Relaxed structures from a DFT study of these cases:
- TaCl5 adsorbed on methylated amorphous SiO2 (a model of SiOCH), with 2.8 Si-CH3 and 1.4 OH per nm²
- the reaction O-H* + TaCl5 → O-TaCl4* + HCl on methylated amorphous SiO2 (a model of SiOCH), with 2.8 Si-CH3 and 1.4 OH per nm²

They can include metastable forms and reference structures, such as a clean host or a free molecule. Learned potentials proposed many of the starting structures, and made any amorphous part.

A slab (C4Cl4H19O56Si29Ta), relaxed in r2SCAN+rVV10 with the first 34 atoms held:
113
Lattice="12.0481 0 0 -0.1842 12.0409 0 0 0 30" pbc="T T F"
H 6.495 8.504 6
H 1.397 2.37 6.221
H 5.891 4.253 6.189
H 11.44 11.547 6.236
O 0.269 11.59 6.618
O 0.771 2.226 6.933
O 8.161 3.645 7.092
H 10.634 4.226 7.212
Si 6.606 3.958 7.436
Si 6.571 8.685 7.449
Si 0.771 0.764 7.654
O 7.192 10.182 7.744
H 2.94 4.14 7.884
Si 9.444 3.98 8.027
O 5.941 2.668 8.148
O 7.549 7.546 8.092
O 5.076 8.57 8.086
O 2.237 0.405 8.21
O 6.488 5.182 8.481
O 9.145 0.083 8.704
O 11.695 0.874 8.784
O 9.067 5.368 8.81
O 3.884 10.753 8.875
O 9.703 2.679 8.951
Si 7.654 6.183 8.968
Si 7.948 10.878 9
Si 3.326 0.06 9.346
Si 10.2 1.178 9.301
Si 4.285 9.267 9.312
O 8.806 9.659 9.647
O 2.968 8.441 9.835
O 6.863 11.426 10.101
O 5.329 9.28 10.562
O 2.308 11.819 10.685
Si 3.015 4.299 9.331
O 3.009 5.893 9.471
O 4.472 1.164 9.661
Si 5.365 2.515 9.669
O 4.385 3.747 9.989
O 1.804 3.595 10.15
O 7.311 6.463 10.517
Si 2.851 7.024 10.583
O 6.534 2.624 10.812
O 10.329 1.091 10.903
Si 9.207 9.479 11.21
O 1.411 6.794 11.297
O 11.731 3.271 11.543
O 10.69 10.022 11.469
O 4.14 7.033 11.582
Si 1.305 3.316 11.668
O 9.022 7.968 11.72
Si 7.097 11.466 11.715
Si 10.467 2.348 11.912
O 9.037 3.161 11.862
Si 4.97 8.403 11.921
Si 7.577 2.412 12.037
Si 7.676 7.092 11.954
Si 2.013 0.292 12.137
O 7.939 0.847 12.064
O 8.191 10.359 12.094
O 1.963 1.926 12.214
O 0.322 11.825 12.345
O 6.413 7.97 12.516
O 1.696 4.573 12.644
O 5.873 11.26 12.747
Si 1.165 6.12 12.761
Si 11.447 10.589 12.775
O 3.979 9.245 12.873
O 8.003 5.966 13.04
O 2.753 11.611 13.25
O 0.269 9.34 13.295
O 10.756 1.819 13.403
O 11.706 6.118 13.366
O 7.08 2.758 13.542
H 9.202 3.897 13.727
O 1.939 7.168 13.748
O 10.398 11.227 13.868
Si 3.358 10.28 13.964
Si 10.285 0.684 14.437
Si 1.14 8.471 14.359
Si 5.968 11.242 14.416
O 9.174 4.275 14.615
Si 8.506 5.771 14.58
H 8.278 10.357 14.708
O 8.771 1.002 14.842
H 7.043 9.11 14.754
O 6.222 0.728 14.924
Si 7.367 1.867 14.917
Si 11.308 6.471 14.947
O 2.263 9.501 14.882
O 9.718 6.803 14.96
O 4.537 10.707 14.953
C 7.277 10.13 15.062
O 0.069 7.843 15.394
H 6.242 5.447 15.454
C 7.111 6.04 15.741
H 6.822 7.093 15.719
O 11.219 0.852 15.771
H 11.398 4.163 15.775
H 0.875 5.022 16.063
C 11.834 5.115 16.072
H 7.271 10.17 16.154
Cl 2.117 0.977 16.289
C 7.248 2.76 16.509
H 6.32 3.327 16.58
H 8.091 3.419 16.695
H 7.378 5.795 16.769
H 11.534 5.329 17.1
H 7.226 1.995 17.289
Ta 0.075 0.601 17.353
Cl 0.533 10.52 17.854
Cl 10.095 0.253 18.467
Cl 0.469 2.407 18.699
